Relaxed structures: P6/mmm LaZn5(0001) on Im-3m W(110)

3 cells of LaZn5(0001) on 10 of W(110), with [11-20] along [1-13]; the film is strained by −2.7% and −4.7% in the plane and +3.2% along its normal. The learned potential PET-MAD placed the film on the substrate, for up to three pairs of terminations. DFT then relaxed up to 6 Å on each side of the interface, with the rest of the substrate held and the rest of the film rigid, and the same atoms of each slab alone.

The interface (9 La, 60 W and 45 Zn atoms), relaxed in r2SCAN+rVV10:
114
Lattice="0.9119 5.1584 0 -13.6782 0 0 0 0 38.4" pbc="T T F"
W -12.765 1.292 7.185
W -10.03 1.292 7.185
W -7.294 1.292 7.185
W -4.559 1.292 7.185
W -1.823 1.292 7.185
W -10.942 3.872 7.185
W -8.206 3.872 7.185
W -5.47 3.872 7.185
W -2.735 3.872 7.185
W 0.001 3.872 7.185
W -10.941 0.001 9.336
W -8.206 0.001 9.336
W -5.47 0.001 9.336
W -2.734 0.001 9.336
W 0.001 0.001 9.336
W -11.853 2.58 9.336
W -9.118 2.58 9.336
W -6.382 2.58 9.336
W -3.646 2.58 9.336
W -0.911 2.58 9.336
W -12.766 1.29 11.564
W -10.031 1.29 11.564
W -7.295 1.29 11.564
W -4.559 1.29 11.564
W -1.824 1.29 11.564
W -10.943 3.869 11.564
W -8.207 3.869 11.564
W -5.471 3.869 11.564
W -2.736 3.869 11.564
W 0 3.869 11.564
W -10.937 0.004 13.797
W -8.208 0 13.811
W 0.002 0.006 13.791
W -11.846 2.584 13.799
W -9.115 2.584 13.803
W -6.388 2.573 13.802
W -3.657 2.575 13.799
W -0.912 2.58 13.784
W -4.566 5.154 13.796
W -1.825 5.153 13.792
W -12.756 1.312 16.014
W -10.024 1.305 16.048
W -4.56 1.274 16.027
W -1.83 1.294 16.012
W -10.942 3.884 16.029
W -5.479 3.852 16.045
W -2.745 3.85 16.014
W 0.006 3.869 16.012
W -7.307 1.27 16.055
W -8.196 3.886 16.056
W -0.006 0.028 18.186
W -10.949 0.084 18.186
W -6.377 2.539 18.204
W -9.124 2.611 18.205
W -0.903 2.593 18.156
W -4.557 5.069 18.183
W -1.819 5.142 18.196
W -3.67 2.502 18.337
W -11.832 2.657 18.351
W -7.298 5.156 18.481
Zn -1.705 1.294 20.282
Zn -0.124 3.951 20.296
Zn -12.692 1.075 20.407
Zn -10.131 1.446 20.402
Zn -5.372 3.691 20.393
Zn -2.796 4.023 20.411
Zn -5.559 1.094 20.464
Zn -7.743 2.525 20.48
Zn -9.877 4.037 20.463
Zn -11.176 0.507 22.541
Zn -0.418 1.026 22.548
Zn -4.312 4.551 22.542
Zn -6.264 2.316 22.585
Zn -9.218 2.773 22.587
Zn -1.401 4.009 22.564
La -7.286 5.124 22.641
La -3.344 1.708 22.805
La -12.147 3.338 22.787
Zn -5.79 0.819 24.747
Zn -10.17 1.649 24.745
Zn -7.744 2.536 24.742
Zn -0.902 2.525 24.745
Zn -5.318 3.416 24.748
Zn -9.702 4.245 24.748
Zn -12.607 0.781 24.762
Zn -2.884 4.272 24.77
Zn -0.449 5.104 24.759
Zn -11.146 0.536 26.902
Zn -0.392 1.082 26.903
La -3.336 1.671 26.901
Zn -6.282 2.256 26.902
Zn -9.207 2.801 26.903
La -12.151 3.39 26.901
Zn -1.419 3.975 26.902
Zn -4.343 4.521 26.903
La -7.288 5.11 26.901
Zn -12.608 0.808 29.06
Zn -5.771 0.812 29.071
Zn -10.179 1.673 29.057
Zn -7.745 2.527 29.06
Zn -0.908 2.531 29.071
Zn -5.315 3.393 29.057
Zn -2.882 4.247 29.06
Zn -9.723 4.251 29.071
Zn -0.452 5.112 29.057
Zn -11.148 0.553 31.216
Zn -0.387 1.07 31.214
La -3.337 1.671 31.243
Zn -6.284 2.273 31.216
Zn -9.202 2.789 31.214
La -12.152 3.391 31.243
Zn -1.421 3.993 31.216
Zn -4.339 4.508 31.214
La -7.288 5.11 31.243

The strained slab of P6/mmm LaZn5(0001) alone (9 La and 45 Zn atoms), relaxed in r2SCAN+rVV10:
54
Lattice="0.9119 5.1584 0 -13.6782 0 0 0 0 24" pbc="T T F"
Zn -12.61 0.81 6.529
Zn -5.771 0.81 6.523
Zn -10.179 1.671 6.514
Zn -7.747 2.53 6.528
Zn -0.908 2.53 6.523
Zn -5.315 3.39 6.513
Zn -9.722 4.249 6.524
Zn -2.883 4.249 6.529
Zn -0.452 5.109 6.514
Zn -11.158 0.554 8.822
Zn -0.38 1.069 8.822
La -3.338 1.669 8.761
Zn -6.294 2.273 8.821
Zn -9.195 2.788 8.822
La -12.152 3.39 8.761
Zn -1.431 3.991 8.822
Zn -4.332 4.506 8.822
La -7.289 5.109 8.761
Zn -5.768 0.81 10.948
Zn -0.905 2.53 10.948
Zn -9.72 4.25 10.948
Zn -12.608 0.81 10.967
Zn -10.176 1.671 10.958
Zn -7.744 2.53 10.967
Zn -5.313 3.39 10.958
Zn -2.881 4.249 10.966
Zn -0.45 5.109 10.957
Zn -11.145 0.537 13.101
Zn -0.391 1.083 13.102
La -3.336 1.671 13.1
Zn -6.282 2.256 13.101
Zn -9.206 2.802 13.102
La -12.15 3.391 13.1
Zn -1.418 3.976 13.101
Zn -4.343 4.521 13.102
La -7.287 5.11 13.1
Zn -12.608 0.808 15.26
Zn -5.771 0.812 15.27
Zn -10.178 1.674 15.257
Zn -7.744 2.528 15.26
Zn -0.907 2.532 15.27
Zn -5.315 3.393 15.257
Zn -2.881 4.247 15.26
Zn -9.722 4.251 15.27
Zn -0.451 5.113 15.257
Zn -11.147 0.554 17.415
Zn -0.387 1.07 17.413
La -3.336 1.672 17.442
Zn -6.283 2.273 17.415
Zn -9.201 2.79 17.413
La -12.151 3.391 17.442
Zn -1.42 3.993 17.415
Zn -4.338 4.509 17.413
La -7.288 5.111 17.442

The interface (9 La, 60 W and 45 Zn atoms), relaxed in r2SCAN+rVV10:
114
Lattice="0.9119 5.1584 0 -13.6782 0 0 0 0 38.4" pbc="T T F"
W -12.765 1.292 7.018
W -10.03 1.292 7.018
W -7.294 1.292 7.018
W -4.559 1.292 7.018
W -1.823 1.292 7.018
W -10.942 3.872 7.018
W -8.206 3.872 7.018
W -5.47 3.872 7.018
W -2.735 3.872 7.018
W 0.001 3.872 7.018
W -10.941 0.001 9.169
W -8.206 0.001 9.169
W -5.47 0.001 9.169
W -2.734 0.001 9.169
W 0.001 0.001 9.169
W -11.853 2.58 9.169
W -9.118 2.58 9.169
W -6.382 2.58 9.169
W -3.646 2.58 9.169
W -0.911 2.58 9.169
W -12.766 1.29 11.397
W -10.031 1.29 11.397
W -7.295 1.29 11.397
W -4.559 1.29 11.397
W -1.824 1.29 11.397
W -10.943 3.869 11.397
W -8.207 3.869 11.397
W -5.471 3.869 11.397
W -2.736 3.869 11.397
W 0 3.869 11.397
W -8.211 0 13.632
W -5.474 0 13.63
W -11.855 2.575 13.632
W -9.118 2.577 13.632
W -6.386 2.579 13.632
W -3.649 2.577 13.627
W -0.91 2.575 13.628
W -10.031 5.156 13.634
W -1.825 5.157 13.627
W 0.912 5.155 13.628
W -12.764 1.284 15.868
W -10.037 1.282 15.87
W -7.293 1.291 15.869
W -4.566 1.284 15.859
W -1.825 1.284 15.86
W -10.945 3.862 15.859
W -8.21 3.865 15.877
W -5.474 3.868 15.857
W -2.731 3.873 15.858
W -0.009 3.854 15.863
W -10.947 0.006 18.099
W -2.727 0.003 18.064
W -11.889 2.544 18.062
W -9.117 2.591 18.06
W -6.372 2.555 18.084
W -3.648 2.586 18.058
W -0.937 2.578 18.07
W 0.905 5.131 18.064
W -7.288 5.155 18.075
W -4.545 5.155 18.056
Zn -12.445 0.779 20.318
Zn -4.745 1.511 20.262
Zn -7.641 1.987 20.341
Zn 0.213 3.61 20.273
Zn -2.822 3.965 20.251
Zn -9.594 0.205 20.408
La -10.53 3.065 20.825
La -5.771 4.333 20.839
La -1.758 1.21 20.856
Zn -4.197 0.231 22.658
Zn -11.031 0.416 22.713
Zn -8.603 1.13 22.689
Zn -6.185 1.845 22.697
Zn -13.012 2.082 22.675
Zn -3.761 2.819 22.686
Zn -1.302 3.764 22.672
Zn -12.536 4.656 22.677
Zn -8.151 3.71 22.753
La -1.763 1.17 24.846
La -10.574 2.924 24.849
Zn 0.157 3.479 24.849
Zn -9.565 0.068 24.874
Zn -12.499 0.611 24.865
Zn -4.719 1.661 24.861
Zn -7.646 2.204 24.868
Zn -2.769 4.014 24.85
La -5.728 4.508 24.857
Zn -11.039 0.284 27.011
Zn -4.194 0.288 27.016
Zn -8.608 1.147 27.009
Zn -13.009 2.008 27.016
Zn -6.176 2.003 27.011
Zn -3.744 2.867 27.009
Zn -8.145 3.727 27.016
Zn -1.312 3.723 27.011
Zn -12.559 4.586 27.009
Zn -9.577 0.02 29.14
Zn -12.5 0.552 29.14
Zn -4.713 1.739 29.14
Zn -7.636 2.272 29.14
Zn 0.15 3.459 29.14
Zn -2.773 3.991 29.14
La -1.766 1.146 29.168
La -10.58 2.866 29.168
La -5.717 4.585 29.168
Zn -11.039 0.289 31.402
Zn -4.197 0.287 31.385
Zn -8.607 1.144 31.399
Zn -13.012 2.006 31.385
Zn -6.176 2.008 31.402
Zn -3.743 2.864 31.399
Zn -8.148 3.726 31.385
Zn -1.312 3.728 31.402
Zn -12.558 4.583 31.399

The strained slab of P6/mmm LaZn5(0001) alone (9 La and 45 Zn atoms), relaxed in r2SCAN+rVV10:
54
Lattice="0.9119 5.1584 0 -13.6782 0 0 0 0 24" pbc="T T F"
Zn -9.592 0.01 6.584
Zn -12.5 0.529 6.584
La -1.775 1.131 6.576
Zn -4.729 1.731 6.584
Zn -7.636 2.249 6.584
La -10.59 2.849 6.575
Zn 0.135 3.451 6.584
Zn -2.773 3.969 6.584
La -5.727 4.569 6.575
Zn -4.207 0.27 8.741
Zn -13.021 1.99 8.741
Zn -8.158 3.709 8.741
Zn -11.046 0.269 8.76
Zn -8.615 1.13 8.75
Zn -6.183 1.989 8.76
Zn -3.751 2.85 8.75
Zn -1.319 3.708 8.76
Zn -12.566 4.569 8.751
Zn -9.58 0.002 10.898
Zn -12.512 0.538 10.898
La -1.775 1.13 10.882
Zn -4.716 1.721 10.898
Zn -7.649 2.258 10.898
La -10.59 2.849 10.882
Zn 0.147 3.441 10.898
Zn -2.785 3.977 10.898
La -5.727 4.569 10.882
Zn -11.047 0.267 13.044
Zn -4.202 0.272 13.05
Zn -8.616 1.131 13.043
Zn -13.017 1.991 13.05
Zn -6.184 1.987 13.044
Zn -3.753 2.85 13.043
Zn -8.154 3.71 13.05
Zn -1.321 3.706 13.044
Zn -12.568 4.57 13.043
Zn -9.585 0.003 15.174
Zn -12.508 0.536 15.174
La -1.774 1.13 15.202
Zn -4.722 1.723 15.174
Zn -7.645 2.255 15.174
La -10.589 2.849 15.202
Zn 0.141 3.442 15.174
Zn -2.781 3.975 15.174
La -5.726 4.569 15.202
Zn -11.048 0.272 17.436
Zn -4.205 0.271 17.419
Zn -8.615 1.128 17.433
Zn -13.02 1.99 17.419
Zn -6.184 1.991 17.436
Zn -3.752 2.847 17.433
Zn -8.157 3.709 17.419
Zn -1.321 3.711 17.436
Zn -12.567 4.567 17.433
